Relaxed structures from a DFT study of NH3 adsorbed on Ru(0001) precovered with 2.0 tmm per nm²

They can include metastable forms and reference structures, such as a clean host or a free molecule. Learned potentials proposed many of the starting structures, and made any amorphous part.

A slab (C8H15NRu64), relaxed in rev-vdW-DF2 with the first 32 atoms held:
88
Lattice="10.8425 0 0 -5.4212 9.3898 0 0 0 22.5" pbc="T T F"
Ru 0 1.565 6
Ru 2.711 1.565 6
Ru 5.421 1.565 6
Ru 8.132 1.565 6
Ru -1.355 3.912 6
Ru 1.355 3.912 6
Ru 4.066 3.912 6
Ru 6.777 3.912 6
Ru -2.711 6.26 6
Ru 0 6.26 6
Ru 2.711 6.26 6
Ru 5.421 6.26 6
Ru -4.066 8.607 6
Ru -1.355 8.607 6
Ru 1.355 8.607 6
Ru 4.066 8.607 6
Ru 1.355 0.783 8.138
Ru 4.066 0.783 8.138
Ru 6.777 0.783 8.138
Ru 9.487 0.783 8.138
Ru 0 3.13 8.138
Ru 2.711 3.13 8.138
Ru 5.421 3.13 8.138
Ru 8.132 3.13 8.138
Ru -1.355 5.477 8.138
Ru 1.355 5.477 8.138
Ru 4.066 5.477 8.138
Ru 6.777 5.477 8.138
Ru -2.711 7.825 8.138
Ru 0 7.825 8.138
Ru 2.711 7.825 8.138
Ru 5.421 7.825 8.138
Ru 0.008 1.564 10.274
Ru 2.716 1.558 10.27
Ru 5.424 1.563 10.274
Ru 8.139 1.554 10.263
Ru -1.346 3.912 10.263
Ru 1.357 3.911 10.269
Ru 4.074 3.911 10.27
Ru 6.777 3.913 10.265
Ru -2.707 6.258 10.255
Ru 0.005 6.252 10.264
Ru 2.716 6.253 10.274
Ru 5.428 6.251 10.264
Ru -4.054 8.607 10.264
Ru -1.355 8.607 10.265
Ru 1.368 8.607 10.263
Ru 4.061 8.61 10.263
Ru 1.361 0.781 12.313
Ru 4.065 0.782 12.312
Ru 0.008 3.135 12.312
Ru 5.42 3.13 12.312
Ru 8.134 3.129 12.3
Ru 1.356 5.467 12.312
Ru 4.071 5.474 12.313
Ru 0.001 7.824 12.3
Ru 5.426 7.822 12.297
Ru 6.755 0.795 12.37
Ru 9.517 0.795 12.373
Ru 2.713 3.128 12.398
Ru -1.335 5.467 12.38
Ru 6.762 5.465 12.384
Ru -2.71 7.843 12.384
Ru 2.715 7.792 12.373
C 8.131 0.001 14.522
C 6.874 0.725 14.534
C 9.387 0.728 14.535
C -1.442 5.54 14.549
C -2.705 6.256 14.537
C 2.711 7.939 14.535
N 2.712 3.129 14.607
C 6.886 5.52 14.551
C -2.716 7.709 14.551
H 6.017 0.165 14.932
H 10.243 0.172 14.938
H 6.927 1.745 14.934
H 9.328 1.75 14.933
H 6.952 4.498 14.947
H -0.59 6.106 14.945
H 1.799 7.476 14.935
H 3.623 7.478 14.936
H -3.632 8.164 14.949
H 3.512 2.591 14.957
H 1.846 2.705 14.957
H 2.778 4.09 14.957
H -1.488 4.521 14.951
H 6.026 6.068 14.956
H -1.809 8.177 14.953

A slab (C8H15NRu64), relaxed in rev-vdW-DF2 with the first 32 atoms held:
88
Lattice="10.8425 0 0 -5.4212 9.3898 0 0 0 22.5" pbc="T T F"
Ru 0 1.565 6
Ru 2.711 1.565 6
Ru 5.421 1.565 6
Ru 8.132 1.565 6
Ru -1.355 3.912 6
Ru 1.355 3.912 6
Ru 4.066 3.912 6
Ru 6.777 3.912 6
Ru -2.711 6.26 6
Ru 0 6.26 6
Ru 2.711 6.26 6
Ru 5.421 6.26 6
Ru -4.066 8.607 6
Ru -1.355 8.607 6
Ru 1.355 8.607 6
Ru 4.066 8.607 6
Ru 1.355 0.783 8.138
Ru 4.066 0.783 8.138
Ru 6.777 0.783 8.138
Ru 9.487 0.783 8.138
Ru 0 3.13 8.138
Ru 2.711 3.13 8.138
Ru 5.421 3.13 8.138
Ru 8.132 3.13 8.138
Ru -1.355 5.477 8.138
Ru 1.355 5.477 8.138
Ru 4.066 5.477 8.138
Ru 6.777 5.477 8.138
Ru -2.711 7.825 8.138
Ru 0 7.825 8.138
Ru 2.711 7.825 8.138
Ru 5.421 7.825 8.138
Ru 0 1.559 10.255
Ru 2.723 1.562 10.26
Ru 5.423 1.564 10.264
Ru 8.142 1.566 10.28
Ru -1.348 3.904 10.27
Ru 1.363 3.907 10.28
Ru 4.074 3.901 10.263
Ru 6.784 3.905 10.287
Ru -2.712 6.256 10.256
Ru 0.01 6.26 10.269
Ru 2.713 6.26 10.261
Ru 5.428 6.26 10.263
Ru -4.061 8.601 10.262
Ru -1.35 8.604 10.28
Ru 1.364 8.603 10.265
Ru 4.069 8.61 10.257
Ru 1.343 0.783 12.297
Ru 6.773 0.763 12.308
Ru 0.012 3.134 12.308
Ru -1.329 5.51 12.308
Ru 1.324 5.469 12.316
Ru 4.075 5.469 12.295
Ru 6.783 5.501 12.307
Ru -2.698 7.781 12.317
Ru -0.001 7.811 12.319
Ru 4.056 0.746 12.363
Ru 9.484 0.777 12.387
Ru 2.687 3.135 12.362
Ru 5.432 3.128 12.37
Ru 8.155 3.163 12.384
Ru 2.702 7.79 12.374
Ru 5.445 7.814 12.376
C 9.39 0.51 14.539
C 3.927 0.842 14.522
C 3.96 2.291 14.511
C 5.245 2.975 14.522
C 2.732 3.058 14.529
C 2.867 7.651 14.537
C 4.079 8.446 14.528
N 8.336 3.508 14.569
C 5.381 7.815 14.55
H -1.645 4.044 14.729
H 2.992 0.396 14.885
H 4.813 0.351 14.945
H 8.411 0.833 14.924
H 6.054 2.353 14.928
H 1.85 2.526 14.908
H 2.814 4.074 14.934
H 7.55 4.07 14.908
H 2.99 6.615 14.878
H 5.402 6.79 14.938
H -4.645 8.43 14.945
H 10.229 1.034 15.016
H 5.219 3.98 14.969
H 1.986 8.13 14.977
H 8.388 2.643 15.117

A slab (C8H15NRu64), relaxed in rev-vdW-DF2 with the first 32 atoms held:
88
Lattice="10.8425 0 0 -5.4212 9.3898 0 0 0 22.5" pbc="T T F"
Ru 0 1.565 6
Ru 2.711 1.565 6
Ru 5.421 1.565 6
Ru 8.132 1.565 6
Ru -1.355 3.912 6
Ru 1.355 3.912 6
Ru 4.066 3.912 6
Ru 6.777 3.912 6
Ru -2.711 6.26 6
Ru 0 6.26 6
Ru 2.711 6.26 6
Ru 5.421 6.26 6
Ru -4.066 8.607 6
Ru -1.355 8.607 6
Ru 1.355 8.607 6
Ru 4.066 8.607 6
Ru 1.355 0.783 8.138
Ru 4.066 0.783 8.138
Ru 6.777 0.783 8.138
Ru 9.487 0.783 8.138
Ru 0 3.13 8.138
Ru 2.711 3.13 8.138
Ru 5.421 3.13 8.138
Ru 8.132 3.13 8.138
Ru -1.355 5.477 8.138
Ru 1.355 5.477 8.138
Ru 4.066 5.477 8.138
Ru 6.777 5.477 8.138
Ru -2.711 7.825 8.138
Ru 0 7.825 8.138
Ru 2.711 7.825 8.138
Ru 5.421 7.825 8.138
Ru 0.017 1.559 10.26
Ru 2.712 1.563 10.285
Ru 5.421 1.558 10.266
Ru 8.132 1.566 10.267
Ru -1.347 3.914 10.27
Ru 1.362 3.906 10.269
Ru 4.071 3.912 10.276
Ru 6.785 3.912 10.273
Ru -2.703 6.259 10.258
Ru -0.003 6.263 10.252
Ru 2.717 6.251 10.253
Ru 5.431 6.263 10.277
Ru -4.057 8.604 10.273
Ru -1.352 8.604 10.26
Ru 1.359 8.605 10.267
Ru 4.08 8.6 10.258
Ru 4.091 0.79 12.316
Ru 6.746 0.817 12.311
Ru 9.437 0.803 12.337
Ru 0.005 3.144 12.303
Ru 5.455 3.132 12.318
Ru 8.106 3.136 12.313
Ru 1.384 5.469 12.296
Ru 4.072 5.48 12.316
Ru 6.752 5.455 12.319
Ru 2.71 7.788 12.298
Ru 1.336 0.798 12.381
Ru 2.74 3.148 12.395
Ru -1.336 5.444 12.366
Ru -2.691 7.823 12.377
Ru 0.049 7.827 12.365
Ru 5.387 7.814 12.376
C 10.451 0.122 14.492
C 9.199 0.832 14.497
C 0.854 0.885 14.502
C -1.198 5.491 14.529
C -1.125 6.936 14.506
C 0.142 7.634 14.525
C -2.356 7.709 14.511
C 5.038 8.055 14.507
N 2.952 3.228 14.598
H 8.317 0.27 14.829
H 0.688 1.921 14.835
H 3.865 3.644 14.809
H 4.081 7.612 14.822
H 9.219 1.862 14.873
H -0.298 4.979 14.893
H -2.122 5.072 14.944
H 1.006 7.044 14.857
H -2.221 8.722 14.911
H 2.913 2.293 15.016
H 2.225 3.813 15.021
H -3.2 7.183 14.97
H 5.88 7.59 15.026
H 0.12 8.641 14.959
H 1.673 0.407 15.052
